Relaxed point defects in Sr2AlTaO6 (Fm-3m)

Each is one defect in a periodic cell, named by the atoms that it adds and removes. Nearby atoms may have rearranged, and its site needn't be the most stable one. Unless it was free, the lattice is the bulk crystal's, which may come from another functional.

One interstitial Cu atom (Al6CuO36Sr12Ta6, charge +3), loosely relaxed in r2SCAN:
61
Lattice="7.787 3.8935 -3.8935 3.8935 -7.787 -3.8935 -3.8935 -3.8935 -7.787" pbc="T T T"
Sr 5.869 -5.809 -13.658
Al 3.894 -7.785 -11.681
O 5.817 -7.804 -11.733
O 3.87 -5.864 -11.74
O 7.817 -5.799 -11.742
O 5.863 -3.873 -11.737
Ta 3.857 -3.847 -11.717
O 3.887 -1.9 -11.713
Al 3.895 -0.024 -11.664
O 1.97 -7.766 -11.627
Sr 5.843 -5.834 -10.267
Sr 1.951 -5.829 -9.775
O 7.773 -3.918 -9.761
Sr 5.829 -1.95 -9.784
O 3.888 -0.04 -9.78
Sr 1.92 -9.763 -9.705
O 0.007 -7.743 -9.688
O 3.925 -7.74 -9.746
O 0 -3.883 -9.742
O 3.893 -3.902 -9.726
Sr 1.946 -1.954 -9.692
Ta 3.808 -7.87 -7.784
Al -0.001 -7.761 -7.803
O 1.918 -7.736 -7.782
O 0.007 -5.885 -7.755
O 7.664 -5.901 -7.794
O 4.016 -5.777 -7.78
Cu 5.84 -5.839 -7.787
O 5.785 -4.019 -7.798
O 2.018 -3.942 -7.775
O 9.762 -3.942 -7.792
Al 3.861 -3.848 -7.791
Ta 7.873 -3.808 -7.79
O 3.961 -2.007 -7.785
O 7.736 -1.922 -7.782
Ta 3.94 -0.035 -7.819
O 5.894 0.033 -7.811
O -1.969 -3.912 -7.732
Ta 0.037 -3.936 -7.749
O 0.025 -1.92 -7.728
O 3.905 -3.896 -5.854
Sr 1.948 -1.939 -5.877
O 7.749 0.021 -5.897
Sr 5.803 1.909 -5.854
O 3.909 -7.76 -5.812
Sr 1.986 -5.799 -5.826
O 0.038 -3.913 -5.782
O 7.756 -3.937 -5.828
Sr 5.839 -1.954 -5.803
O 3.881 0.006 -5.827
Sr 5.838 -5.841 -5.306
Al 0 -3.892 -3.893
O 1.894 -3.924 -3.868
Ta 3.848 -3.857 -3.864
O 0.051 -1.969 -3.899
O 3.826 -1.885 -3.895
Al 3.927 -0.043 -3.888
O 2.002 0.128 -3.881
O 5.769 0.051 -3.906
O 3.864 -5.88 -3.832
Sr 1.954 -1.942 -1.897

One interstitial Cu atom (Al6CuO36Sr12Ta6, charge -1), loosely relaxed in r2SCAN:
61
Lattice="7.787 3.8935 -3.8935 3.8935 -7.787 -3.8935 -3.8935 -3.8935 -7.787" pbc="T T T"
Sr 5.792 -5.859 -13.636
O 5.837 -7.862 -11.775
Al 3.879 -7.768 -11.667
O 7.724 -5.809 -11.672
Ta 3.901 -3.936 -11.701
Al 7.773 -3.862 -11.654
O 3.885 -1.918 -11.713
O 1.908 -7.732 -11.636
O 3.974 -5.858 -11.566
O 5.878 -3.852 -11.649
O 0.04 -4.322 -9.896
Sr 5.983 -1.964 -9.756
O 4.034 0.001 -9.786
Sr 1.937 -9.744 -9.731
O -0.085 -7.753 -9.696
O 3.942 -7.67 -9.738
Sr 1.945 -5.863 -9.704
Sr 5.85 -5.811 -9.736
O 3.898 -3.895 -9.697
O 7.821 -3.884 -9.741
Sr 2.402 -1.888 -9.679
O 7.849 -6.007 -8.206
O 1.883 -7.868 -7.865
O -2 -3.859 -7.945
Ta -0.021 -3.74 -7.932
O 1.961 -3.737 -7.855
Ta 3.866 -7.792 -7.812
O 0.04 -5.843 -7.761
O 3.735 -5.795 -7.758
Al 3.876 -3.899 -7.792
Al 11.664 -3.899 -7.794
O 4.056 -1.997 -7.831
O 7.697 -1.955 -7.812
Ta 3.924 0.023 -7.787
Al 7.767 -0.03 -7.811
O 5.792 -4.071 -7.742
O 5.891 0.093 -7.71
Ta 7.774 -4.033 -7.636
O 9.755 -3.947 -7.645
O -0.089 -1.802 -7.423
O 3.807 -3.905 -5.887
Sr 1.873 -1.995 -5.881
Sr 5.833 -1.98 -5.89
O 3.8 -0.159 -5.876
O 7.833 -0.033 -5.878
Sr 5.858 1.988 -5.859
O 3.757 -7.777 -5.799
Sr 1.773 -5.837 -5.845
Sr 5.369 -5.786 -5.786
O -0.068 -3.899 -5.839
O 7.716 -3.529 -5.706
Al 3.875 -0.172 -4.061
O 3.742 -1.977 -4.045
O 5.805 -0.121 -3.99
O 1.851 -3.968 -3.921
Ta 3.814 -3.887 -3.864
O 0.051 -1.974 -3.897
O 3.836 -5.888 -3.849
O 1.951 0.069 -3.842
Cu 3.889 1.471 -2.417
Sr 1.929 -1.947 -1.919

One interstitial Cu atom (Al6CuO36Sr12Ta6, charge -3), loosely relaxed in r2SCAN:
61
Lattice="7.787 3.8935 -3.8935 3.8935 -7.787 -3.8935 -3.8935 -3.8935 -7.787" pbc="T T T"
Al 7.743 -7.803 -15.531
Sr 5.764 -5.962 -13.757
O 3.973 -5.898 -11.875
O 5.888 -3.851 -11.804
Al 3.896 -7.789 -11.661
O 5.805 -7.81 -11.69
O 7.824 -5.829 -11.677
Ta 3.891 -3.872 -11.716
O 1.995 -7.761 -11.604
O 3.856 -1.906 -11.633
Sr 5.818 -5.786 -10.237
O 3.947 -7.589 -9.774
O 7.671 -3.913 -9.812
O -0.074 -3.825 -9.756
O 3.831 0.005 -9.768
O 3.992 -3.986 -9.706
Sr 5.853 -1.972 -9.701
Sr 1.924 -1.934 -9.748
Sr 2.038 -9.651 -9.575
O 0.07 -7.831 -9.645
Sr 1.99 -5.868 -9.647
O 1.942 -3.729 -7.88
O 3.789 -1.968 -7.865
O 5.888 -0.029 -7.883
Al 0.049 -7.782 -7.793
Ta 4.09 -7.564 -7.755
Cu 6.297 -6.277 -7.78
O 0.037 -5.887 -7.804
Ta 7.579 -4.1 -7.79
Al 3.868 -3.878 -7.762
O 9.738 -3.887 -7.824
Ta 3.924 -0.049 -7.8
Al 7.79 0.003 -7.776
O 1.946 -7.805 -7.724
O -1.987 -3.929 -7.657
Ta 0.019 -3.911 -7.744
O 5.697 -3.496 -7.706
O 7.8 -1.936 -7.703
O 3.463 -5.681 -7.633
O -0.057 -1.886 -7.585
O 7.682 0.092 -5.897
Sr 5.936 2.062 -5.925
O 7.742 -4.09 -5.764
O 0.105 -3.972 -5.759
O 3.827 -3.806 -5.813
Sr 1.908 -1.973 -5.841
Sr 5.911 -1.975 -5.831
O 4.022 -0.156 -5.809
O 4.015 -7.78 -5.736
Sr 1.857 -5.945 -5.744
Sr 5.785 -5.81 -5.328
O 2.111 -0.426 -3.963
O 4.367 1.748 -4.009
O -0.009 -1.954 -3.947
Al 4.067 -0.155 -3.885
O 3.845 -5.885 -3.83
O 1.906 -3.873 -3.77
Ta 3.866 -3.881 -3.821
O 4.013 -1.967 -3.749
O 5.88 -0.214 -3.749
Sr 1.951 -1.919 -1.938

One interstitial Cu atom (Al6CuO36Sr12Ta6, charge -2, atomic moments summing to 0.8 μB), loosely relaxed in r2SCAN:
61
Lattice="7.787 3.8935 -3.8935 3.8935 -7.787 -3.8935 -3.8935 -3.8935 -7.787" pbc="T T T"
Sr 5.79 -5.862 -13.644
O 5.828 -7.849 -11.769
Al 3.879 -7.764 -11.664
O 7.722 -5.804 -11.674
Ta 3.898 -3.932 -11.698
O 5.88 -3.851 -11.65
Al 7.773 -3.862 -11.653
O 3.89 -1.917 -11.718
O 1.915 -7.732 -11.629
O 3.967 -5.857 -11.562
O 0.022 -4.34 -9.907
Sr 6.003 -1.958 -9.757
O 4.042 0.001 -9.785
Sr 1.941 -9.755 -9.733
O -0.083 -7.757 -9.693
O 3.937 -7.667 -9.738
Sr 1.941 -5.857 -9.699
Sr 5.85 -5.805 -9.732
O 3.905 -3.9 -9.7
O 7.817 -3.891 -9.747
Sr 2.413 -1.891 -9.67
O 7.848 -6.02 -8.231
O -2.02 -3.847 -7.952
Ta -0.018 -3.72 -7.956
O 1.878 -7.868 -7.866
Ta 3.866 -7.792 -7.81
O 0.042 -5.851 -7.769
O 3.735 -5.797 -7.763
Al 3.876 -3.898 -7.791
Al 11.665 -3.899 -7.793
O 1.985 -3.741 -7.847
O 4.061 -1.999 -7.832
O 7.7 -1.95 -7.81
Ta 3.929 0.022 -7.788
Al 7.767 -0.032 -7.811
O 5.768 -4.062 -7.739
O 5.9 0.099 -7.705
Ta 7.769 -4.059 -7.616
O 9.774 -3.954 -7.63
O -0.089 -1.794 -7.413
O 3.8 -3.907 -5.885
Sr 1.873 -1.999 -5.882
Sr 5.835 -1.976 -5.898
O 3.801 -0.171 -5.879
O 7.833 -0.037 -5.876
Sr 5.855 1.996 -5.857
O 3.752 -7.78 -5.802
Sr 1.754 -5.841 -5.838
Sr 5.364 -5.785 -5.793
O -0.06 -3.897 -5.834
O 7.716 -3.514 -5.698
O 3.754 -1.977 -4.051
Al 3.873 -0.171 -4.064
O 5.8 -0.117 -3.99
O 3.827 -5.889 -3.85
O 1.847 -3.959 -3.913
Ta 3.813 -3.888 -3.865
O 0.048 -1.977 -3.9
O 1.954 0.056 -3.848
Cu 3.896 1.475 -2.417
Sr 1.928 -1.945 -1.91

One interstitial Cu atom (Al6CuO36Sr12Ta6, atomic moments summing to 0.7 μB), loosely relaxed in r2SCAN:
61
Lattice="7.787 3.8935 -3.8935 3.8935 -7.787 -3.8935 -3.8935 -3.8935 -7.787" pbc="T T T"
Sr 5.808 -5.864 -13.626
O 5.836 -7.854 -11.759
Al 3.878 -7.775 -11.671
O 7.733 -5.804 -11.672
Ta 3.899 -3.936 -11.708
Al 7.772 -3.876 -11.667
O 3.882 -1.922 -11.709
O 1.913 -7.741 -11.645
O 3.952 -5.877 -11.619
O 5.874 -3.862 -11.646
O 0.031 -4.227 -9.861
Sr 1.937 -9.733 -9.751
O 3.928 -7.72 -9.761
O 7.82 -3.876 -9.752
Sr 5.93 -1.966 -9.755
O 4.012 0.002 -9.782
O -0.086 -7.757 -9.694
Sr 1.941 -5.855 -9.722
Sr 5.838 -5.831 -9.733
O 3.894 -3.905 -9.704
Sr 2.404 -1.895 -9.68
O 7.841 -5.967 -8.095
O 1.883 -7.857 -7.861
O -2.002 -3.88 -7.92
Ta -0.021 -3.822 -7.856
Ta 3.862 -7.804 -7.819
O 0.033 -5.857 -7.753
O 3.758 -5.803 -7.777
O 5.792 -4.04 -7.765
Al 3.876 -3.901 -7.796
Al 11.664 -3.901 -7.795
O 1.96 -3.77 -7.836
O 4.029 -1.993 -7.817
O 7.707 -1.947 -7.812
Ta 3.929 0.029 -7.777
Al 7.769 -0.016 -7.801
Ta 7.772 -3.956 -7.721
O 9.753 -3.929 -7.673
O 5.892 0.077 -7.724
O -0.083 -1.836 -7.576
O 3.82 -3.901 -5.886
Sr 1.892 -1.974 -5.889
Sr 5.834 -1.987 -5.867
O 3.825 -0.113 -5.854
O 7.829 -0.031 -5.883
O 3.769 -7.781 -5.807
Sr 1.826 -5.839 -5.85
Sr 5.361 -5.793 -5.795
O -0.066 -3.901 -5.834
Sr 5.857 1.966 -5.85
O 7.72 -3.693 -5.74
O 3.766 -1.957 -4.009
Al 3.875 -0.138 -4.029
O 5.802 -0.098 -3.967
O 3.841 -5.885 -3.858
O 1.855 -3.961 -3.928
Ta 3.817 -3.879 -3.862
O 0.043 -1.982 -3.9
O 1.953 0.065 -3.85
Cu 3.885 1.562 -2.314
Sr 1.916 -1.944 -1.934

One interstitial Cu atom (Al6CuO36Sr12Ta6, charge +2, atomic moments summing to 0.9 μB), loosely relaxed in r2SCAN:
61
Lattice="7.787 3.8935 -3.8935 3.8935 -7.787 -3.8935 -3.8935 -3.8935 -7.787" pbc="T T T"
Sr 5.855 -5.821 -13.671
Al 3.894 -7.786 -11.681
O 5.81 -7.798 -11.733
O 3.879 -5.867 -11.744
O 7.812 -5.805 -11.747
Ta 3.851 -3.851 -11.72
O 5.863 -3.873 -11.741
O 3.88 -1.9 -11.714
Al 3.888 -0.02 -11.66
O 1.977 -7.773 -11.628
Sr 5.846 -5.831 -10.25
O 3.926 -7.739 -9.754
Sr 1.963 -5.826 -9.758
O 7.77 -3.918 -9.775
Sr 5.832 -1.966 -9.766
O 3.884 -0.041 -9.779
Sr 1.932 -9.751 -9.69
O 0.01 -7.743 -9.688
O -0.001 -3.883 -9.737
O 3.895 -3.902 -9.731
Sr 1.931 -1.958 -9.709
Al 0.006 -7.764 -7.808
O 1.919 -7.76 -7.781
Ta 3.838 -7.84 -7.779
O 0.013 -5.885 -7.753
O 7.751 -5.9 -7.793
O 3.931 -5.778 -7.78
Cu 5.841 -5.839 -7.787
O 2.007 -3.91 -7.775
Al 3.868 -3.861 -7.791
O 5.786 -3.929 -7.801
O 9.762 -3.918 -7.792
Ta 7.843 -3.838 -7.794
O 3.917 -2.002 -7.786
O 7.773 -1.921 -7.78
Ta 3.93 -0.043 -7.817
O 5.887 0.006 -7.818
O -1.969 -3.912 -7.727
Ta 0.043 -3.934 -7.747
O 0.015 -1.917 -7.724
Sr 1.949 -1.928 -5.859
O 7.748 0.023 -5.901
Sr 5.797 1.924 -5.853
O 3.911 -7.76 -5.799
Sr 1.991 -5.815 -5.827
O 0.039 -3.914 -5.78
O 3.904 -3.895 -5.849
O 7.755 -3.939 -5.82
Sr 5.838 -1.964 -5.822
O 3.883 0.004 -5.831
Sr 5.833 -5.847 -5.324
Al 0 -3.892 -3.893
O 1.9 -3.896 -3.862
Ta 3.858 -3.848 -3.863
O 0.015 -1.97 -3.901
O 3.87 -1.889 -3.895
O 2.001 0.038 -3.879
Al 3.919 -0.03 -3.889
O 5.781 0.018 -3.905
O 3.869 -5.873 -3.827
Sr 1.954 -1.925 -1.913

One interstitial Cu atom (Al13CuO78Sr26Ta13, charge +1), relaxed in r2SCAN:
131
Lattice="11.6805 0 -3.8935 3.8935 -11.6805 0 0 3.8935 -11.6805" pbc="T T T"
O 11.678 -3.892 -13.66
O 11.69 -7.795 -13.591
Sr 9.76 -5.852 -13.618
Sr 13.63 -5.834 -13.632
Sr 9.743 -1.936 -13.617
O 7.806 0.016 -13.65
O 11.671 0.005 -13.588
Sr 9.731 1.942 -13.633
O 5.81 -7.799 -11.741
Ta 7.826 -7.823 -11.712
O 9.785 -7.794 -11.689
Al 11.691 -7.788 -11.68
O 13.604 -7.793 -11.681
O 3.877 -5.872 -11.734
O 11.692 -5.878 -11.685
O 7.804 -5.813 -11.73
Ta 3.849 -3.862 -11.707
O 5.868 -3.879 -11.741
Al 7.809 -3.882 -11.698
O 9.701 -3.892 -11.664
Ta 11.68 -3.894 -11.677
O 13.656 -3.873 -11.674
O 7.792 -1.983 -11.677
O 3.884 -1.9 -11.692
O 11.681 -1.908 -11.679
O 1.977 0.006 -11.672
Al 3.888 0.005 -11.674
O 5.806 -0.006 -11.685
Ta 7.795 0.006 -11.67
O 9.773 0.001 -11.668
Al 11.68 0.002 -11.68
O 3.903 1.902 -11.677
O 11.66 1.922 -11.682
O 7.793 1.985 -11.666
Sr 5.841 -5.841 -10.232
O 3.926 -7.756 -9.774
O 11.684 -7.783 -9.774
O 7.756 -3.92 -9.773
O 3.895 -0.001 -9.769
O 11.685 0.008 -9.776
O 7.781 -7.783 -9.724
Sr 9.733 -5.848 -9.741
Sr 13.628 -5.832 -9.726
O 3.894 -3.898 -9.721
O 11.677 -3.898 -9.693
Sr 1.929 -1.929 -9.723
Sr 5.832 -1.95 -9.738
Sr 9.742 -1.941 -9.745
O 7.783 -0.007 -9.691
Sr 5.854 1.932 -9.725
Sr 9.726 1.942 -9.722
Sr 1.954 1.952 -9.741
O 11.68 -9.773 -7.787
O 5.906 -7.885 -7.784
Ta 3.882 -7.803 -7.787
Al 7.823 -7.823 -7.789
O 9.705 -7.809 -7.793
Ta 11.681 -7.787 -7.79
O 13.66 -7.788 -7.803
O 7.869 -5.905 -7.788
O 3.818 -5.775 -7.784
Cu 5.847 -5.835 -7.787
O 11.669 -5.803 -7.782
Al 3.858 -3.858 -7.784
Ta 7.799 -3.876 -7.786
O 9.759 -3.885 -7.786
Al 11.67 -3.892 -7.787
O 5.774 -3.791 -7.788
O 3.852 -1.975 -7.787
O 11.676 -1.985 -7.801
O 7.808 -1.921 -7.785
O 1.908 0.031 -7.789
Ta 3.894 0 -7.787
O 5.879 -0.031 -7.784
Al 7.788 -0.002 -7.787
O 9.695 0 -7.799
Ta 11.672 -0.006 -7.797
O 3.933 1.976 -7.787
O 7.787 -7.784 -5.853
O 11.671 -3.885 -5.876
O 7.796 -0.005 -5.879
Sr 9.751 -9.751 -5.85
Sr 5.848 -9.731 -5.836
Sr 13.618 -9.745 -5.85
O 3.923 -7.761 -5.8
O 11.682 -7.788 -5.806
Sr 9.731 -5.845 -5.834
Sr 13.601 -5.828 -5.849
O 3.898 -3.896 -5.85
O 7.755 -3.924 -5.8
Sr 5.834 -1.951 -5.832
Sr 1.933 -1.931 -5.849
Sr 9.737 -1.942 -5.834
O 3.892 0.002 -5.804
O 11.661 -0.017 -5.817
Sr 5.836 -5.841 -5.342
O 7.797 -9.78 -3.882
O 3.889 -9.697 -3.895
O 11.687 -9.7 -3.894
Al 3.871 -7.799 -3.875
Ta 7.832 -7.818 -3.866
O 9.786 -7.796 -3.893
Al 11.681 -7.787 -3.893
O 13.575 -7.777 -3.893
O 11.674 -5.874 -3.892
O 1.896 -3.887 -3.884
Ta 3.854 -3.857 -3.861
Al 7.802 -3.879 -3.869
O 9.695 -3.89 -3.899
Ta 11.678 -3.893 -3.891
O 7.791 -1.985 -3.9
O 3.884 -1.901 -3.896
O 11.676 -1.908 -3.885
O 1.981 0.007 -3.889
Al 3.899 -0.004 -3.899
O 5.81 -0.005 -3.902
Ta 7.79 0 -3.895
O 9.772 -0.003 -3.887
Al 11.665 -0.014 -3.918
O 5.813 -7.801 -3.833
O 3.875 -5.867 -3.843
O 7.802 -5.808 -3.841
O 5.87 -3.881 -3.833
Sr 5.834 -9.74 -2.015
O 3.853 -7.782 -1.989
Sr 5.864 -1.961 -1.954
O 3.919 -0.023 -1.999
O 7.827 -7.791 -1.903
Sr 5.847 -5.833 -1.878
O 3.869 -3.87 -1.894
Sr 1.922 -1.932 -1.939
